Relaxed structures: Cmcm Nb2B3(111) on P63/mmc Pt2B(0001)

2 cells of Nb2B3(111) on 12 of Pt2B(0001), with [10-1] along [11-20]; the film is strained by +3.6% and −3.9% in the plane and −0.2% along its normal. The learned potential PET-MAD placed the film on the substrate, for up to three pairs of terminations. DFT then relaxed up to 6 Å on each side of the interface, with the rest of the substrate held and the rest of the film rigid, and the same atoms of each slab alone.

The interface (108 B, 48 Nb and 72 Pt atoms), relaxed in r2SCAN+rVV10:
228
Lattice="-8.7698 0 0 2.9233 -10.1265 0 0 0 40.96" pbc="T T F"
Pt -5.845 -8.443 6.681
Pt -2.921 -8.443 6.681
Pt 0.002 -8.443 6.681
Pt -4.383 -5.912 6.681
Pt -1.46 -5.912 6.681
Pt 1.464 -5.912 6.681
Pt -5.845 -3.38 6.681
Pt -2.921 -3.38 6.681
Pt 0.002 -3.38 6.681
Pt -7.306 -0.848 6.681
Pt -4.383 -0.848 6.681
Pt -1.46 -0.848 6.681
B -4.38 -9.284 8.023
B -1.457 -9.284 8.023
B 1.467 -9.284 8.023
B -5.842 -6.752 8.023
B -2.918 -6.752 8.023
B 0.005 -6.752 8.023
B -7.303 -4.22 8.023
B -4.38 -4.22 8.023
B -1.457 -4.22 8.023
B -5.842 -1.689 8.023
B -2.918 -1.689 8.023
B 0.005 -1.689 8.023
Pt -5.843 -8.436 9.476
Pt -2.92 -8.436 9.476
Pt 0.003 -8.436 9.476
Pt -4.381 -5.904 9.476
Pt -1.458 -5.904 9.476
Pt 1.465 -5.904 9.476
Pt -5.843 -3.373 9.476
Pt -2.92 -3.373 9.476
Pt 0.003 -3.373 9.476
Pt -7.305 -0.841 9.476
Pt -4.381 -0.841 9.476
Pt -1.458 -0.841 9.476
Pt -4.385 -9.283 11.85
Pt -1.462 -9.283 11.85
Pt 1.462 -9.283 11.85
Pt -5.846 -6.751 11.85
Pt -2.923 -6.751 11.85
Pt 0 -6.751 11.85
Pt -7.308 -4.219 11.85
Pt -4.385 -4.219 11.85
Pt -1.462 -4.219 11.85
Pt -5.846 -1.688 11.85
Pt -2.923 -1.688 11.85
Pt 0 -1.688 11.85
B -5.846 -8.439 13.236
B -2.923 -8.439 13.236
B 0 -8.439 13.236
B -4.385 -5.907 13.236
B -1.462 -5.907 13.236
B 1.462 -5.907 13.236
B -5.847 -3.375 13.236
B -2.923 -3.375 13.236
B 0 -3.375 13.236
B -7.308 -0.844 13.236
B -4.385 -0.844 13.236
B -1.462 -0.844 13.236
Pt -4.385 -9.283 14.622
Pt -1.462 -9.283 14.622
Pt 1.462 -9.283 14.622
Pt -5.846 -6.751 14.622
Pt -2.923 -6.751 14.622
Pt 0 -6.751 14.622
Pt -7.308 -4.219 14.622
Pt -4.385 -4.219 14.622
Pt -1.462 -4.219 14.622
Pt -5.846 -1.688 14.622
Pt -2.923 -1.688 14.622
Pt 0 -1.688 14.622
Pt -2.904 -3.338 16.73
Pt -4.31 -6.077 16.929
Pt -1.419 -6.082 16.982
Pt 1.489 -5.942 16.961
Pt -5.842 -3.385 16.979
Pt 0.072 -3.379 16.973
Pt -7.351 -0.852 17.038
Pt -5.872 -8.578 17.101
Pt -4.362 -0.91 17.139
Pt -1.453 -0.932 17.116
Pt -2.893 -8.633 17.178
Pt 0.047 -8.601 17.19
B -4.29 -4.299 18.03
B -1.45 -4.297 18.027
B -5.787 -6.833 18.216
B 0.071 -6.827 18.288
B -5.918 -1.671 18.3
B -2.904 -6.844 18.353
B -7.217 -4.286 18.425
B -4.377 -9.371 18.543
B 0.048 -1.69 18.462
B 1.5 -9.388 18.576
B -1.461 -9.321 18.615
B -2.947 -1.456 18.603
Pt -2.811 -3.375 19.332
Pt -4.418 -5.826 19.61
Pt -0.013 -3.44 19.649
Pt -5.512 -3.224 19.64
Pt 1.621 -6.215 19.666
Pt -1.383 -5.978 19.681
Pt -5.795 -8.722 20.016
Pt 0.058 -8.501 20.047
Pt -3.014 -8.337 19.98
Pt -1.427 -0.956 19.981
Pt -7.209 -0.93 19.971
Pt -4.361 -0.688 20.124
B -0.369 -5.127 21.468
B -4.756 -5.11 21.552
Nb -6.957 -4.225 21.639
Nb -2.556 -4.27 21.688
B -4.725 -3.352 21.67
B -0.352 -3.353 21.733
B -3.703 -7.97 22.084
B 0.648 -7.981 22.107
Nb -5.934 -7.035 22.318
Nb -1.554 -7.046 22.35
B 0.671 -6.185 22.328
B -3.72 -6.194 22.4
B -3.654 -2.485 22.735
Nb -4.997 -9.899 22.776
Nb -0.602 -9.918 22.757
B -8.048 -2.492 22.782
Nb -5.838 -1.67 22.822
Nb -1.461 -1.685 22.896
B -2.78 -9.079 23.107
B 1.606 -9.079 23.093
B -7.071 -5.423 23.639
B -2.685 -5.439 23.69
Nb -4.848 -4.503 23.79
Nb -0.464 -4.516 23.79
B -7.019 -3.543 23.849
B -2.64 -3.553 23.861
B -6.078 -8.338 24.343
B -1.69 -8.352 24.363
Nb -3.867 -7.4 24.512
Nb 0.514 -7.402 24.505
B -6.045 -6.472 24.617
B -1.655 -6.484 24.636
B -5.94 -2.713 25.02
B -1.56 -2.733 25.042
Nb -3.737 -1.952 25.112
Nb -8.12 -1.949 25.113
Nb -5.829 -0.055 25.248
B -5.079 -9.426 25.337
B -0.69 -9.424 25.346
Nb -1.446 -0.05 25.258
B -4.982 -5.698 25.858
B -0.595 -5.702 25.865
Nb -7.147 -4.769 25.972
Nb -2.763 -4.769 25.983
B -4.935 -3.823 26.064
B -0.548 -3.828 26.067
B -4.02 -8.597 26.626
B 0.368 -8.592 26.626
Nb -6.179 -7.666 26.738
Nb -1.796 -7.673 26.745
B -3.967 -6.739 26.854
B 0.419 -6.739 26.857
B -3.859 -3.023 27.271
B 0.525 -3.023 27.271
Nb -6.031 -2.228 27.36
Nb -1.646 -2.228 27.36
Nb -8.137 -0.32 27.567
Nb -3.752 -0.32 27.567
B -2.999 -9.651 27.654
B 1.385 -9.651 27.654
B -2.898 -5.944 28.075
B 1.487 -5.944 28.075
Nb -5.067 -5.039 28.184
Nb -0.682 -5.039 28.184
B -7.236 -4.1 28.287
B -2.851 -4.1 28.287
B -1.945 -8.847 28.887
B 2.44 -8.847 28.887
Nb -4.115 -7.907 28.99
Nb 0.27 -7.907 28.99
B -6.283 -7.001 29.099
B -1.898 -7.001 29.099
B -6.185 -3.298 29.515
B -1.8 -3.298 29.515
Nb -3.974 -2.509 29.599
Nb 0.411 -2.509 29.599
Nb -6.079 -0.586 29.796
Nb -1.694 -0.586 29.796
B -5.327 -9.923 29.895
B -0.942 -9.923 29.895
B -5.229 -6.219 30.343
B -0.844 -6.219 30.343
Nb -3.008 -5.306 30.453
Nb 1.377 -5.306 30.453
B -5.18 -4.375 30.554
B -0.795 -4.375 30.554
B -4.266 -9.12 31.139
B 0.119 -9.12 31.139
Nb -2.054 -8.182 31.217
Nb 2.331 -8.182 31.217
B -4.209 -7.256 31.348
B 0.176 -7.256 31.348
B -4.103 -3.554 31.781
B 0.282 -3.554 31.781
Nb -6.281 -2.738 31.823
Nb -1.896 -2.738 31.823
Nb -8.391 -0.878 32.02
Nb -4.006 -0.878 32.02
B -6.169 -0.094 32.146
B -1.784 -0.094 32.146
Nb -5.332 -5.572 32.65
Nb -0.947 -5.572 32.65
B -3.167 -6.492 32.752
B 1.218 -6.492 32.752
B -3.115 -4.646 32.936
B 1.27 -4.646 32.936
Nb -4.372 -8.479 33.37
Nb 0.012 -8.479 33.37
B -6.495 -7.58 33.533
B -2.11 -7.58 33.533
B -2.203 -9.348 33.591
B 2.182 -9.348 33.591
B -6.375 -3.711 33.958
B -1.99 -3.711 33.958
Nb -4.187 -2.967 34.053
Nb 0.198 -2.967 34.053
Nb -6.293 -1.132 34.253
Nb -1.908 -1.132 34.253
B -8.446 -0.408 34.315
B -4.061 -0.408 34.315

The strained slab of Cmcm Nb2B3(111) alone (72 B and 48 Nb atoms), relaxed in r2SCAN+rVV10:
120
Lattice="-8.7698 0 0 2.9233 -10.1265 0 0 0 25.92" pbc="T T F"
B -4.776 -5.106 6.5
B -0.392 -5.106 6.5
Nb -6.946 -4.29 6.707
Nb -2.561 -4.29 6.707
B -4.759 -3.416 6.712
B -0.374 -3.416 6.712
B -3.733 -6.294 7.103
B 0.652 -6.294 7.103
B -3.8 -8.007 7.284
B 0.585 -8.007 7.284
Nb -5.947 -7.068 7.444
Nb -1.562 -7.068 7.443
B -8.021 -2.43 7.638
B -3.636 -2.43 7.638
Nb -5.819 -1.731 7.96
Nb -1.434 -1.731 7.96
B -2.756 -9.126 8.061
B 1.629 -9.126 8.061
Nb -4.978 -9.934 8.151
Nb -0.593 -9.934 8.151
B -7.068 -5.414 8.7
B -2.683 -5.414 8.7
Nb -4.839 -4.512 8.852
Nb -0.455 -4.512 8.852
B -7.024 -3.561 8.89
B -2.639 -3.561 8.89
B -6.097 -8.346 9.454
B -1.712 -8.346 9.454
Nb -3.867 -7.396 9.614
Nb 0.518 -7.396 9.614
B -6.039 -6.472 9.685
B -1.654 -6.472 9.685
B -5.937 -2.744 10.095
B -1.552 -2.744 10.095
Nb -8.111 -1.952 10.176
Nb -3.726 -1.952 10.176
Nb -5.832 -0.049 10.382
Nb -1.447 -0.049 10.382
B -5.082 -9.403 10.464
B -0.697 -9.403 10.464
B -4.973 -5.697 10.934
B -0.588 -5.697 10.934
Nb -7.139 -4.768 11.035
Nb -2.755 -4.768 11.035
B -4.93 -3.829 11.136
B -0.545 -3.829 11.136
B -4.012 -8.582 11.715
B 0.373 -8.582 11.715
Nb -6.172 -7.653 11.83
Nb -1.787 -7.653 11.83
B -3.959 -6.726 11.939
B 0.426 -6.726 11.939
B -3.857 -3.021 12.352
B 0.528 -3.021 12.352
Nb -6.029 -2.226 12.441
Nb -1.644 -2.226 12.441
Nb -8.134 -0.319 12.648
Nb -3.75 -0.319 12.648
B -2.997 -9.649 12.735
B 1.388 -9.649 12.735
B -2.896 -5.943 13.156
B 1.489 -5.943 13.156
Nb -5.065 -5.037 13.265
Nb -0.68 -5.037 13.265
B -7.234 -4.098 13.368
B -2.849 -4.098 13.368
B -1.943 -8.845 13.969
B 2.442 -8.845 13.969
Nb -4.113 -7.906 14.071
Nb 0.272 -7.906 14.071
B -6.281 -6.999 14.18
B -1.896 -6.999 14.18
B -6.183 -3.297 14.595
B -1.798 -3.297 14.595
Nb -3.972 -2.507 14.68
Nb 0.413 -2.507 14.68
Nb -6.077 -0.585 14.877
Nb -1.692 -0.585 14.877
B -5.325 -9.921 14.976
B -0.94 -9.921 14.976
B -5.227 -6.218 15.424
B -0.842 -6.218 15.424
Nb -3.006 -5.304 15.534
Nb 1.379 -5.304 15.534
B -5.178 -4.373 15.635
B -0.793 -4.373 15.635
B -4.264 -9.119 16.22
B 0.121 -9.119 16.22
Nb -2.052 -8.181 16.298
Nb 2.333 -8.181 16.298
B -4.207 -7.255 16.429
B 0.178 -7.255 16.429
B -4.101 -3.552 16.862
B 0.284 -3.552 16.862
Nb -6.279 -2.737 16.904
Nb -1.894 -2.737 16.904
Nb -8.389 -0.877 17.101
Nb -4.004 -0.877 17.101
B -6.167 -0.092 17.227
B -1.782 -0.092 17.227
Nb -5.329 -5.57 17.731
Nb -0.945 -5.57 17.731
B -3.165 -6.49 17.833
B 1.22 -6.49 17.833
B -3.113 -4.644 18.017
B 1.272 -4.644 18.017
Nb -4.37 -8.477 18.451
Nb 0.014 -8.477 18.451
B -6.493 -7.578 18.614
B -2.108 -7.578 18.614
B -2.201 -9.346 18.672
B 2.184 -9.346 18.672
B -6.373 -3.709 19.039
B -1.988 -3.709 19.039
Nb -4.185 -2.966 19.134
Nb 0.2 -2.966 19.134
Nb -6.291 -1.13 19.334
Nb -1.906 -1.13 19.334
B -8.444 -0.406 19.396
B -4.059 -0.406 19.396
